Relaxed structures from a DFT study of Zn on Ga's site at the Ga core of the 90° Shockley partial in GaP (F-43m)

They can include metastable forms and reference structures, such as a clean host or a free molecule. Learned potentials proposed many of the starting structures, and made any amorphous part.

The defect in the dipole's cell (Ga287P288Zn, charge -1), relaxed in r2SCAN:
576
Lattice="18.8726 -18.9398 0.0166 21.1277 18.9398 -0.0294 0 0 15.4207" pbc="T T T"
P 19.657 -16.18 0.013
Ga 21.855 -15.382 0.016
P 15.075 -13.017 0.021
P 21.753 -13.023 0.008
Ga 17.302 -12.224 0.019
P 10.562 -9.87 0.025
P 17.276 -9.856 0.014
Ga 12.801 -9.055 0.006
Ga 19.504 -9.071 0.01
P 19.539 -6.707 0.01
Ga 28.325 -6.019 0.016
Ga 8.267 -5.901 0.018
Ga 15.095 -5.897 0.005
Ga 21.768 -5.915 0.004
P 28.364 -3.702 0.002
P 21.888 -3.553 0
P 34.797 -3.583 0.039
P 8.187 -3.537 0.017
Ga 3.671 -2.766 0.015
Ga 17.488 -2.751 0.002
P 3.37 -0.4 0.029
P 17.808 -0.4 -0.005
P 36.686 -0.408 -0.004
P 34.076 2.716 0.02
P 7.37 2.797 0.003
P 20.338 2.759 -0.003
P 13.829 2.902 0.012
Ga 16.019 3.623 0.014
Ga 22.588 3.551 -0.009
Ga 36.294 3.552 0.005
P 29.445 5.835 0.023
P 22.689 5.915 -0.003
P 16.083 5.966 0.012
Ga 11.689 6.744 -0.006
Ga 18.289 6.736 0.002
Ga 24.935 6.686 -0.001
Ga 31.686 6.67 0.01
P 11.675 9.074 -0.007
P 18.3 9.089 0.005
P 24.961 9.058 -0.002
Ga 27.197 9.845 0.009
Ga 13.88 9.852 0.027
Ga 20.511 9.874 -0.003
P 20.468 12.234 -0.005
P 27.168 12.219 -0.004
Ga 16.027 13.01 0.013
Ga 22.683 13.019 -0.009
P 22.581 15.382 -0.018
Ga 18.099 16.175 -0.002
Ga 30.536 -2.863 0.12
P 30.193 -0.598 0.109
Ga 34.408 0.336 0.085
Ga 7.665 0.434 0.077
Ga 29.447 3.427 0.059
P 13.84 12.194 0.059
Ga 13.382 0.607 0.265
Ga 11.183 0.596 1.393
P 11.783 -3.448 1.816
P 16.333 -16.173 1.948
Ga 18.542 -15.375 1.944
P 18.434 -13.014 1.941
P 25.051 -12.975 1.919
Ga 20.647 -12.226 1.936
P 13.912 -9.866 1.94
P 20.611 -9.866 1.935
P 27.222 -9.841 1.923
Ga 16.153 -9.067 1.943
Ga 22.824 -9.072 1.932
Ga 29.448 -9.117 1.935
P 29.434 -6.793 1.93
P 16.191 -6.692 1.945
P 22.845 -6.718 1.932
P 9.453 -6.644 1.942
Ga 18.438 -5.911 1.939
Ga 25.061 -5.939 1.925
Ga 11.714 -5.833 1.888
P 25.146 -3.585 1.919
P 18.561 -3.546 1.942
Ga 27.361 -2.82 1.91
Ga 14.13 -2.698 1.915
Ga 20.813 -2.749 1.925
P 27.663 -0.473 1.9
P 21.122 -0.395 1.91
Ga 23.397 0.393 1.854
Ga 37.782 0.401 1.903
P 23.704 2.748 1.909
P 4.084 2.764 1.924
P 10.571 2.849 1.861
P 17.053 2.766 1.936
Ga 25.999 3.495 1.906
Ga 6.247 3.622 1.903
Ga 19.268 3.561 1.93
Ga 12.735 3.69 1.917
P 32.806 5.828 1.932
P 19.368 5.923 1.929
P 26.064 5.878 1.919
P 12.776 6.014 1.935
Ga 14.99 6.741 1.938
Ga 21.59 6.715 1.925
Ga 8.372 6.769 1.894
P 28.341 9.047 1.935
P 14.988 9.082 1.946
P 21.618 9.079 1.925
Ga 17.191 9.87 1.931
Ga 23.845 9.866 1.923
P 17.145 12.22 1.93
P 23.815 12.234 1.921
Ga 19.344 13.016 1.922
Ga 26.043 13.033 1.925
P 19.237 15.371 1.913
Ga 21.429 16.169 1.906
P 21.151 18.533 1.888
Ga 13.915 -12.257 1.95
Ga 9.443 -9.044 1.955
Ga 31.611 -5.952 2.007
P 4.832 -3.537 1.951
Ga 7.062 -2.694 1.975
Ga 33.73 -2.707 1.97
P 14.64 -0.381 1.99
P 33.245 -0.429 1.954
Ga 4.462 0.41 1.974
Ga 16.836 0.402 1.959
P 30.534 2.621 2.032
Ga 32.865 3.411 1.957
Ga 28.325 6.646 1.953
P 31.574 -3.612 2.073
P 6.74 -0.332 2.076
Ga 29.976 0.29 2.216
P 11.351 -0.358 3.577
Ga 26.566 0.359 3.745
Ga 34.485 0.36 3.722
P 12.815 -6.642 3.847
P 28.33 -3.763 3.827
Ga 24.107 -2.771 3.843
Ga 10.76 -2.65 3.784
P 3.306 -0.41 3.845
P 24.353 -0.414 3.836
P 36.747 -0.403 3.842
Ga 1.079 0.402 3.843
P 13.758 2.771 3.828
P 7.296 2.892 3.84
Ga 22.6 3.552 3.838
Ga 36.312 3.558 3.845
Ga 9.488 3.68 3.79
P 22.702 5.921 3.847
P 9.476 6.013 3.807
Ga 24.947 6.701 3.841
P 24.981 9.08 3.846
P 20.457 12.218 3.849
P 27.223 12.279 3.845
Ga 22.669 13.006 3.846
P 22.555 15.367 3.838
Ga 18.134 16.176 3.845
P 19.655 -16.175 3.873
Ga 21.854 -15.375 3.869
P 15.085 -13.015 3.872
P 21.751 -13.019 3.865
Ga 17.31 -12.223 3.868
Ga 23.951 -12.221 3.858
P 10.562 -9.878 3.877
P 17.281 -9.858 3.867
P 23.911 -9.872 3.859
Ga 19.509 -9.072 3.863
Ga 26.116 -9.096 3.852
Ga 12.794 -9.037 3.863
P 26.115 -6.763 3.853
P 19.541 -6.71 3.864
Ga 28.337 -6.074 3.852
Ga 15.079 -5.876 3.874
Ga 21.766 -5.916 3.858
Ga 8.338 -5.784 3.871
P 21.878 -3.557 3.856
P 34.839 -3.592 3.862
P 15.176 -3.504 3.886
P 8.362 -3.365 3.87
Ga 3.632 -2.771 3.863
Ga 17.468 -2.738 3.872
P 17.817 -0.389 3.924
Ga 13.555 0.393 3.913
Ga 20.071 0.404 3.869
P 27.08 2.692 3.863
P 34.098 2.725 3.866
P 20.353 2.762 3.854
Ga 29.428 3.418 3.946
Ga 15.965 3.556 3.857
P 29.437 5.826 3.904
P 16.053 5.917 3.861
Ga 18.266 6.705 3.855
Ga 31.685 6.66 3.858
Ga 11.684 6.763 3.858
P 11.673 9.093 3.858
P 18.286 9.063 3.854
Ga 13.886 9.848 3.872
Ga 20.498 9.858 3.852
Ga 27.223 9.885 3.852
P 13.858 12.185 3.888
Ga 16.045 13.002 3.86
Ga 30.453 -2.9 4.031
Ga 7.749 0.585 4.07
P 29.912 -0.606 4.575
Ga 9.955 0.587 5.168
P 27.832 -0.601 5.483
Ga 27.361 -2.903 5.739
P 33.512 -0.439 5.702
P 10.533 2.831 5.691
Ga 8.377 6.754 5.743
P 16.325 -16.172 5.809
Ga 18.538 -15.374 5.803
P 18.431 -13.013 5.8
P 25.048 -12.974 5.796
Ga 13.952 -12.219 5.798
Ga 20.645 -12.224 5.794
P 20.611 -9.864 5.793
P 13.928 -9.843 5.789
P 27.225 -9.847 5.778
Ga 16.167 -9.06 5.794
Ga 22.824 -9.072 5.786
Ga 29.443 -9.1 5.8
Ga 9.442 -9.046 5.8
P 29.437 -6.769 5.8
P 16.202 -6.693 5.792
P 22.847 -6.718 5.787
P 9.451 -6.647 5.795
Ga 25.066 -5.951 5.782
Ga 31.644 -6.014 5.842
Ga 18.446 -5.911 5.792
Ga 11.706 -5.827 5.79
P 4.802 -3.566 5.781
P 18.568 -3.551 5.792
P 25.141 -3.601 5.776
P 11.759 -3.433 5.792
Ga 20.815 -2.753 5.785
Ga 33.753 -2.804 5.783
Ga 7.016 -2.71 5.769
Ga 14.081 -2.679 5.835
P 6.478 -0.391 5.802
P 21.117 -0.399 5.801
Ga 4.295 0.402 5.798
Ga 16.684 0.409 5.849
Ga 23.349 0.414 5.772
Ga 37.802 0.408 5.758
P 4.072 2.768 5.783
P 17.03 2.762 5.79
P 23.681 2.764 5.777
Ga 25.957 3.54 5.757
Ga 32.951 3.529 5.8
Ga 6.244 3.622 5.777
Ga 12.737 3.587 5.758
Ga 19.259 3.55 5.779
P 12.761 5.94 5.768
P 19.361 5.915 5.782
P 26.048 5.908 5.778
P 32.852 5.902 5.787
Ga 14.97 6.714 5.786
Ga 21.587 6.704 5.774
Ga 28.308 6.677 5.801
P 14.979 9.062 5.795
P 21.613 9.068 5.778
P 28.334 9.066 5.786
Ga 17.187 9.846 5.782
Ga 23.841 9.85 5.774
P 17.15 12.195 5.777
P 23.804 12.217 5.771
Ga 19.346 13.006 5.779
Ga 26.029 13.012 5.765
P 19.243 15.364 5.773
Ga 21.433 16.169 5.77
P 21.169 18.537 5.76
P 31.615 -3.679 5.895
P 30.711 2.685 5.897
P 14.394 -0.328 5.966
Ga 31.341 0.381 6.159
P 9.784 -0.377 7.364
Ga 26.841 0.379 7.534
Ga 10.402 -2.674 7.626
P 24.525 -0.405 7.621
Ga 34.548 0.359 7.618
Ga 9.504 3.654 7.62
P 19.657 -16.174 7.734
Ga 21.853 -15.37 7.721
P 15.079 -13.014 7.732
P 21.758 -13.01 7.723
Ga 17.308 -12.221 7.729
Ga 23.953 -12.188 7.713
P 10.561 -9.867 7.732
P 17.278 -9.854 7.726
P 23.928 -9.84 7.716
Ga 12.8 -9.054 7.719
Ga 19.508 -9.068 7.722
Ga 26.144 -9.066 7.707
P 12.836 -6.672 7.701
P 19.542 -6.704 7.722
P 26.163 -6.714 7.711
Ga 28.383 -5.954 7.721
Ga 8.264 -5.899 7.72
Ga 15.094 -5.899 7.723
Ga 21.772 -5.912 7.715
P 28.446 -3.593 7.707
P 34.837 -3.635 7.708
P 8.178 -3.534 7.706
P 15.213 -3.536 7.726
P 21.892 -3.548 7.712
Ga 3.652 -2.779 7.72
Ga 17.484 -2.752 7.724
Ga 24.126 -2.752 7.694
P 3.297 -0.419 7.747
P 17.797 -0.4 7.746
P 36.768 -0.418 7.695
Ga 1.065 0.401 7.74
Ga 7.593 0.409 7.674
Ga 20.038 0.406 7.716
P 27.117 2.727 7.658
P 34.095 2.71 7.729
P 7.348 2.782 7.679
P 20.332 2.761 7.715
P 13.82 2.885 7.71
Ga 16.011 3.616 7.714
Ga 22.581 3.556 7.704
Ga 36.315 3.56 7.715
P 22.685 5.918 7.709
P 29.438 5.855 7.728
P 9.469 5.986 7.662
P 16.075 5.959 7.715
Ga 11.684 6.728 7.689
Ga 18.283 6.728 7.711
Ga 24.93 6.69 7.709
Ga 31.684 6.675 7.71
P 11.674 9.061 7.697
P 18.295 9.081 7.714
P 24.957 9.06 7.708
Ga 13.884 9.828 7.727
Ga 27.194 9.846 7.713
Ga 20.507 9.864 7.708
P 20.463 12.222 7.708
P 27.164 12.219 7.7
Ga 16.052 12.961 7.705
Ga 22.677 13.006 7.702
P 22.568 15.367 7.699
Ga 18.13 16.153 7.702
Ga 29.434 3.46 7.761
P 13.854 12.169 7.758
Ga 30.673 -2.888 7.886
Ga 13.379 0.588 7.95
P 31.283 -0.599 8.404
Ga 11.14 0.609 8.982
P 33.318 -0.592 9.393
P 11.751 -3.42 9.522
P 27.675 -0.461 9.521
P 10.577 2.854 9.52
P 25.055 -12.986 9.631
Ga 20.648 -12.221 9.649
P 20.616 -9.862 9.646
P 27.224 -9.863 9.632
Ga 22.829 -9.067 9.644
Ga 29.444 -9.132 9.636
P 29.431 -6.803 9.638
P 22.857 -6.711 9.64
P 9.45 -6.646 9.644
Ga 25.075 -5.932 9.634
Ga 11.704 -5.814 9.596
P 25.164 -3.573 9.622
Ga 33.753 -2.912 9.649
Ga 27.383 -2.82 9.625
Ga 14.101 -2.698 9.631
Ga 20.814 -2.748 9.638
P 21.134 -0.395 9.625
Ga 23.41 0.401 9.57
Ga 37.769 0.407 9.638
P 4.089 2.767 9.635
P 17.031 2.766 9.649
P 23.702 2.754 9.619
Ga 32.841 3.419 9.645
Ga 25.992 3.503 9.622
Ga 6.26 3.611 9.579
Ga 19.254 3.559 9.646
Ga 12.74 3.694 9.61
P 32.797 5.83 9.634
P 19.358 5.921 9.642
P 26.06 5.883 9.629
P 12.773 6.013 9.636
Ga 8.383 6.741 9.595
Ga 14.99 6.733 9.645
Ga 21.583 6.709 9.639
P 21.611 9.072 9.639
P 28.336 9.055 9.641
Ga 17.191 9.859 9.645
Ga 23.839 9.855 9.637
P 17.146 12.21 9.649
P 23.804 12.221 9.634
Ga 19.345 13.005 9.638
Ga 26.032 13.009 9.632
P 19.236 15.362 9.634
Ga 21.428 16.164 9.626
P 21.131 18.529 9.632
P 16.337 -16.172 9.664
Ga 18.548 -15.371 9.661
P 18.435 -13.012 9.655
Ga 13.914 -12.259 9.658
P 13.91 -9.868 9.652
Ga 16.152 -9.069 9.655
Ga 9.442 -9.044 9.661
P 16.191 -6.695 9.66
Ga 31.631 -6.054 9.73
Ga 18.438 -5.912 9.651
P 4.81 -3.563 9.657
P 18.563 -3.547 9.657
Ga 7.047 -2.775 9.673
P 6.654 -0.409 9.654
P 14.558 -0.375 9.737
Ga 4.37 0.408 9.652
Ga 16.778 0.406 9.694
P 30.49 2.65 9.739
Ga 28.317 6.661 9.661
P 14.989 9.071 9.654
P 31.592 -3.726 9.835
Ga 29.84 0.352 9.983
P 11.048 -0.292 11.252
P 28.328 -3.765 11.541
Ga 10.714 -2.622 11.49
P 24.394 -0.412 11.53
P 36.613 -0.413 11.5
Ga 26.625 0.346 11.456
Ga 34.31 0.377 11.503
P 13.722 2.782 11.544
P 7.346 2.904 11.548
Ga 9.583 3.631 11.496
P 9.477 5.973 11.517
P 19.663 -16.177 11.588
Ga 21.862 -15.373 11.582
P 15.072 -13.027 11.582
P 21.752 -13.02 11.577
Ga 17.302 -12.231 11.579
Ga 23.954 -12.228 11.569
P 10.561 -9.873 11.584
P 17.277 -9.865 11.577
P 23.913 -9.879 11.569
Ga 19.506 -9.076 11.573
Ga 26.12 -9.106 11.56
Ga 12.792 -9.03 11.571
P 26.114 -6.771 11.562
P 19.543 -6.714 11.572
P 12.809 -6.633 11.552
Ga 28.335 -6.08 11.564
Ga 15.076 -5.872 11.585
Ga 21.768 -5.917 11.565
Ga 8.331 -5.82 11.578
P 21.887 -3.557 11.56
P 34.825 -3.603 11.608
P 15.165 -3.5 11.596
P 8.349 -3.407 11.568
Ga 3.638 -2.784 11.58
Ga 24.116 -2.767 11.55
Ga 17.459 -2.738 11.582
P 3.319 -0.417 11.578
P 17.8 -0.388 11.635
Ga 1.073 0.4 11.578
Ga 13.377 0.412 11.612
Ga 20.066 0.403 11.579
Ga 7.316 0.617 11.587
P 27.085 2.694 11.568
P 34.058 2.733 11.559
P 20.347 2.76 11.565
Ga 22.598 3.547 11.555
Ga 36.3 3.545 11.551
Ga 15.944 3.552 11.57
P 16.044 5.916 11.575
P 22.699 5.916 11.559
P 29.429 5.854 11.611
Ga 18.259 6.705 11.57
Ga 24.946 6.693 11.559
Ga 31.683 6.666 11.569
Ga 11.682 6.752 11.563
P 11.667 9.081 11.563
P 18.282 9.065 11.574
P 24.977 9.071 11.559
Ga 13.889 9.815 11.59
Ga 20.496 9.857 11.568
Ga 27.218 9.874 11.567
P 13.863 12.144 11.624
P 20.454 12.219 11.568
P 27.214 12.265 11.556
Ga 16.041 12.982 11.583
Ga 22.668 13.003 11.56
P 22.556 15.366 11.556
Ga 18.115 16.17 11.555
Ga 30.453 -2.911 11.748
Ga 29.413 3.463 11.666
P 29.897 -0.603 12.175
P 27.843 -0.612 13.216
Zn 10.462 0.621 13.279
P 16.306 -16.177 13.513
Ga 18.527 -15.384 13.511
P 18.422 -13.021 13.509
P 25.058 -12.986 13.504
Ga 13.948 -12.218 13.511
Ga 20.638 -12.232 13.506
P 20.605 -9.872 13.502
P 27.224 -9.865 13.486
P 13.927 -9.842 13.495
Ga 9.443 -9.05 13.514
Ga 16.166 -9.06 13.503
Ga 22.818 -9.078 13.494
Ga 29.439 -9.112 13.508
P 29.419 -6.787 13.512
P 9.449 -6.651 13.509
P 16.203 -6.694 13.497
P 22.839 -6.724 13.493
Ga 25.056 -5.955 13.489
Ga 18.447 -5.913 13.498
Ga 11.7 -5.818 13.494
P 4.82 -3.561 13.497
P 18.572 -3.553 13.494
P 25.13 -3.604 13.483
P 11.737 -3.421 13.493
Ga 27.353 -2.918 13.467
Ga 7.056 -2.764 13.477
Ga 20.821 -2.755 13.49
Ga 33.701 -2.803 13.528
Ga 14.059 -2.67 13.541
P 6.642 -0.398 13.535
P 21.14 -0.403 13.494
P 33.433 -0.444 13.483
Ga 4.371 0.41 13.496
Ga 16.64 0.413 13.544
Ga 23.381 0.402 13.482
Ga 37.699 0.396 13.466
P 4.096 2.768 13.489
P 17.017 2.763 13.5
P 23.69 2.756 13.487
P 10.569 2.9 13.462
Ga 19.252 3.548 13.489
Ga 25.969 3.521 13.482
Ga 32.924 3.537 13.523
Ga 6.269 3.612 13.524
Ga 12.762 3.646 13.49
P 19.359 5.915 13.493
P 26.053 5.895 13.492
P 32.849 5.909 13.496
P 12.775 5.982 13.487
Ga 8.389 6.737 13.457
Ga 14.985 6.731 13.507
Ga 21.586 6.702 13.487
Ga 28.309 6.675 13.527
P 14.986 9.073 13.521
P 21.615 9.069 13.49
P 28.334 9.063 13.502
Ga 17.188 9.865 13.502
Ga 23.844 9.851 13.487
P 17.143 12.216 13.511
P 23.809 12.22 13.483
Ga 19.34 13.021 13.493
Ga 26.037 13.01 13.481
P 19.228 15.381 13.49
Ga 21.424 16.176 13.482
P 21.113 18.538 13.463
Ga 31.623 -6.024 13.556
P 31.576 -3.698 13.615
P 14.318 -0.309 13.65
P 30.697 2.705 13.574
Ga 31.26 0.391 13.79
P 9.829 -0.413 15.235
P 24.529 -0.412 15.348
Ga 26.892 0.339 15.282
Ga 23.946 -12.203 15.423
P 23.91 -9.86 15.421
Ga 26.122 -9.094 15.413
P 26.116 -6.758 15.419
P 12.836 -6.672 15.402
P 15.216 -3.534 15.418
Ga 10.419 -2.703 15.373
Ga 24.12 -2.75 15.409
Ga 1.094 0.399 15.418
Ga 20.051 0.403 15.402
P 27.132 2.704 15.379
Ga 9.524 3.683 15.384
P 9.473 6.009 15.396
